Relaxed structures from a DFT study of Cl on O's site in amorphous In-Ga-Zn oxide (In:Ga:Zn = 4:1:1)

They can include metastable forms and reference structures, such as a clean host or a free molecule. Learned potentials proposed many of the starting structures, and made any amorphous part.

A periodic cell (ClGa12In48O101Zn12, charge +1), relaxed in r2SCAN:
174
Lattice="13.2307 0 0 0 13.2307 0 0 0 13.2307" pbc="T T T"
O 6.134 7.08 0.018
Ga 2.653 9.966 0.124
O 0.833 9.878 0.162
In 8.056 0.317 0.335
O 6.38 12.332 0.372
Ga 10.804 3.092 0.529
In 9.335 5.917 0.497
In 7.295 8.768 0.452
O 3.52 2.032 0.573
Ga 13.088 8.433 0.843
In 12.824 11.388 0.926
In 7.185 3.607 1.12
In 4.756 5.877 1.065
O 11.604 9.546 1.102
O 8.737 10.166 1.088
O 1.044 12.968 1.175
In 2.113 3.457 1.351
O 11.377 12.887 1.381
O 0.805 5.082 1.598
Zn 5.114 11.561 1.644
O 3.72 12.915 1.588
O 3.387 10.356 1.74
O 9.114 4.062 1.758
Cl 11.435 6.415 1.895
Ga 4.593 1.228 2.001
In 12.837 1.163 2.004
O 8.483 7.402 1.981
O 6.314 1.953 2.139
O 6.207 9.832 2.11
O 11.334 2.653 2.242
O 3.501 4.681 2.241
O 3.724 7.282 2.232
Zn 1.98 6.446 2.296
In 10.022 8.891 2.261
O 0.734 7.935 2.367
O 8.458 13.13 2.453
O 6.305 5.109 2.57
Zn 2.215 11.799 2.559
O 1.029 2.42 2.91
In 7.619 11.151 2.917
In 4.509 8.971 2.99
O 0.312 10.905 3.043
In 10.379 12.525 3.177
O 5.863 12.628 3.306
O 3.909 2.134 3.416
In 10.056 3.529 3.642
In 7.552 6.503 3.645
O 9.624 10.543 3.633
In 4.853 3.98 3.761
In 7.16 1.094 3.945
O 11.339 8.384 3.901
O 12.144 0.25 3.964
In 0.144 9.071 3.989
O 1.954 12.647 4.262
O 9.73 5.482 4.36
O 5.902 7.91 4.4
In 2.399 1.355 4.476
Zn 0.142 3.539 4.496
In 11.518 6.427 4.534
O 3.86 10.243 4.463
O 8.547 2.552 4.636
O 0.049 5.527 4.936
In 0.133 11.991 4.945
O 6.992 10.871 5.033
O 6.002 2.721 5.062
O 8.561 7.938 5.051
In 5.079 11.91 5.131
O 9.638 13.004 5.094
O 3.926 5.136 5.194
O 1.494 8.045 5.245
O 11.529 3.06 5.262
Zn 4.731 6.772 5.3
O 7.182 5.415 5.433
In 10.318 9.393 5.467
O 1.306 2.552 5.643
O 12.286 10.216 5.634
In 11.214 0.966 5.79
Ga 7.532 3.613 5.843
O 6.72 0.175 5.947
O 3.866 0.292 5.937
In 7.018 9.027 5.929
In 2.915 9.408 6.123
Ga 1.045 6.515 6.206
In 8.977 6.251 6.342
In 8.322 12.127 6.399
O 10.818 7.374 6.47
O 1.508 10.896 6.621
In 5.34 1.621 6.791
O 3.814 7.657 6.793
O 8.894 10.082 6.814
O 12.549 12.849 6.755
O 9.269 4.272 7.031
Zn 3.693 4.793 7.038
O 4.422 10.873 6.972
O 1.695 5.075 7.21
In 2.777 12.374 7.35
O 10.198 1.578 7.522
O 3.852 2.922 7.529
In 11.172 3.477 7.458
Zn 12.895 10.771 7.522
In 1.683 2.809 7.628
O 6.899 3.343 7.598
O 0.393 7.199 7.827
O 6.336 8.71 7.914
O 12.847 2.411 8.096
O 1.942 0.806 8.332
O 8.149 6.291 8.296
In 11.7 7.638 8.342
O 8.992 12.271 8.42
O 12.019 5.182 8.492
Ga 8.154 4.39 8.649
O 11.503 9.761 8.618
In 13.003 0.445 8.703
In 4.583 7.309 8.684
Zn 9.567 10.39 8.674
O 5.354 0.989 8.799
O 4.337 5.301 8.825
Ga 0.708 5.437 8.834
In 5.077 10.528 8.897
Ga 9.769 0.639 9.04
Zn 5.348 3.469 8.999
Ga 7.517 7.814 9.091
O 0.288 11.752 9.207
O 3.43 11.934 9.341
O 1.514 3.736 9.543
Zn 6.904 0.147 9.553
O 8.832 8.884 9.688
O 9.686 4.008 9.839
O 4.041 8.954 9.826
In 3.478 0.915 9.876
O 8.349 1.294 9.994
O 11.314 0.527 10.056
O 6.953 4.079 10.135
O 1.746 6.324 10.105
O 6.363 11.609 10.056
Ga 11.147 5.069 10.219
O 10.929 6.941 10.209
O 6.253 7.192 10.265
Zn 2.069 11.032 10.312
O 0.882 9.557 10.407
O 4.159 2.941 10.549
In 12.342 10.633 10.567
In 3.016 4.734 10.734
O 12.665 4.501 11.028
Ga 9.872 8.199 11.087
O 1.713 0.984 11.217
In 0.55 2.708 11.286
In 8.475 2.933 11.324
In 1.422 7.881 11.337
O 10.736 9.735 11.5
In 6.37 5.502 11.62
O 4.461 0.378 11.714
In 4.825 8.114 11.703
O 4.257 6.017 11.783
In 5.376 11.694 11.909
In 11.153 0.396 12.219
O 3.082 11.34 12.164
O 12.379 11.954 12.166
In 5.028 2.325 12.326
O 5.9 9.728 12.372
O 9.377 12.491 12.401
O 1.725 4.013 12.478
O 8.941 7.642 12.538
O 8.083 4.708 12.568
O 2.978 8.33 12.626
O 7.068 1.991 12.694
O 13.171 7.261 12.659
O 9.7 1.945 12.823
O 10.949 4.735 12.933
Zn 9.903 10.747 12.872
In 2.585 0.132 12.974
O 12.44 2.058 12.988
In 13.067 5.213 13.002
O 5.498 4.18 13.206

A periodic cell (ClGa12In48O101Zn12, charge +1), relaxed in HSE06:
174
Lattice="13.2307 0 0 0 13.2307 0 0 0 13.2307" pbc="T T T"
O 6.133 7.076 0.016
Ga 2.678 9.981 0.13
O 0.863 9.89 0.207
In 8.039 0.306 0.338
Ga 10.927 3.019 0.444
O 6.369 12.333 0.36
In 9.33 5.882 0.526
In 7.298 8.757 0.452
O 3.506 2.07 0.559
Ga 13.106 8.443 0.862
In 12.829 11.389 0.921
In 7.163 3.611 1.133
In 4.771 5.887 1.089
O 11.626 9.554 1.119
O 8.746 10.137 1.069
O 1.039 12.972 1.166
In 2.091 3.485 1.354
O 11.389 12.866 1.403
O 0.79 5.101 1.575
O 3.72 12.963 1.604
O 3.417 10.389 1.741
Zn 5.122 11.606 1.668
O 8.99 4.179 1.87
Cl 11.427 6.475 1.882
In 12.824 1.134 2.047
Ga 4.556 1.296 1.986
O 8.48 7.407 1.996
O 6.293 1.951 2.146
O 6.225 9.834 2.11
O 11.276 2.607 2.204
O 3.473 4.712 2.24
O 3.737 7.316 2.211
In 10.029 8.885 2.244
Zn 1.99 6.451 2.294
O 0.736 7.934 2.39
O 8.446 13.109 2.445
O 6.251 5.124 2.588
Zn 2.208 11.819 2.555
O 1.004 2.424 2.894
In 7.62 11.132 2.938
In 4.532 8.99 2.981
O 0.331 10.903 3.058
In 10.361 12.509 3.168
O 5.892 12.589 3.336
O 3.88 2.179 3.414
In 10.036 3.518 3.615
In 7.553 6.487 3.634
O 9.616 10.529 3.617
In 4.834 4.003 3.776
In 7.139 1.085 3.941
O 11.348 8.394 3.902
O 12.122 0.223 3.968
In 0.145 9.079 3.993
O 1.922 12.684 4.253
O 9.8 5.45 4.387
O 5.92 7.905 4.391
In 2.403 1.366 4.482
Zn 0.14 3.539 4.524
In 11.537 6.443 4.513
O 3.887 10.228 4.479
O 8.543 2.525 4.623
In 0.129 11.988 4.942
O 0.044 5.54 4.953
O 5.992 2.713 5.058
O 8.576 7.905 5.058
O 6.997 10.847 5.06
O 9.633 12.973 5.088
O 11.528 3.015 5.244
O 3.951 5.165 5.202
In 5.098 11.895 5.155
Zn 4.705 6.824 5.302
O 1.467 8.071 5.283
O 7.237 5.383 5.4
In 10.326 9.38 5.458
O 1.364 2.597 5.643
O 12.284 10.223 5.628
In 11.191 0.937 5.779
Ga 7.536 3.589 5.832
O 6.718 0.167 5.947
O 3.87 0.281 5.93
In 7.047 8.996 5.92
In 2.908 9.43 6.125
Ga 1.023 6.53 6.226
In 9.01 6.213 6.325
In 8.317 12.112 6.389
O 10.828 7.373 6.47
O 1.52 10.921 6.625
O 12.548 12.849 6.743
In 5.332 1.618 6.786
O 3.811 7.696 6.8
O 8.918 10.077 6.795
O 9.291 4.247 7.039
Zn 3.669 4.795 7.034
O 4.415 10.886 6.99
O 1.686 5.091 7.218
In 11.19 3.452 7.419
In 2.785 12.39 7.357
O 10.221 1.558 7.52
O 3.854 2.928 7.527
Zn 12.894 10.782 7.517
In 1.689 2.804 7.641
O 6.906 3.341 7.589
O 0.367 7.189 7.853
O 6.363 8.67 7.888
O 12.86 2.396 8.073
O 1.945 0.808 8.343
O 8.165 6.27 8.268
In 11.683 7.652 8.338
O 8.972 12.265 8.404
O 12.029 5.137 8.48
Ga 8.162 4.379 8.644
O 11.508 9.761 8.62
In 12.985 0.441 8.681
In 4.633 7.318 8.66
Zn 9.558 10.374 8.663
O 5.332 0.975 8.781
O 4.326 5.328 8.81
Ga 0.702 5.437 8.834
In 5.045 10.542 8.909
Ga 9.75 0.629 9.029
Zn 5.342 3.5 8.989
Ga 7.538 7.785 9.073
O 0.261 11.762 9.221
O 3.412 11.941 9.345
Zn 6.885 0.152 9.548
O 1.511 3.741 9.546
O 8.847 8.851 9.679
O 4.082 8.935 9.812
In 3.484 0.92 9.887
O 9.666 4.012 9.856
O 11.299 0.504 10.034
O 8.341 1.29 9.993
O 6.951 4.081 10.134
O 6.325 11.614 10.061
Ga 11.148 5.049 10.177
O 1.689 6.303 10.154
O 10.935 6.924 10.187
O 6.28 7.178 10.259
Zn 2.033 11.087 10.334
O 0.882 9.581 10.443
O 4.158 2.955 10.551
In 12.327 10.615 10.564
In 3.017 4.751 10.727
O 12.613 4.453 11.058
Ga 9.874 8.168 11.091
O 1.732 1 11.234
In 0.575 2.72 11.288
In 8.465 2.931 11.328
In 1.437 7.901 11.336
O 10.725 9.714 11.487
In 6.379 5.499 11.626
O 4.47 0.395 11.72
In 4.849 8.106 11.69
O 4.275 6.02 11.752
In 5.37 11.689 11.918
In 11.136 0.373 12.179
O 3.089 11.368 12.181
O 12.335 11.923 12.167
In 5.03 2.341 12.319
O 5.907 9.72 12.37
O 9.367 12.497 12.419
O 1.714 4.03 12.476
O 8.958 7.601 12.546
O 8.08 4.691 12.577
O 3 8.368 12.59
O 7.067 1.992 12.714
O 13.205 7.284 12.669
O 9.719 1.951 12.787
O 12.455 2.007 12.95
Zn 9.895 10.741 12.854
In 2.594 0.152 12.986
O 10.976 4.72 13.023
In 13.07 5.246 12.982
O 5.493 4.188 13.216
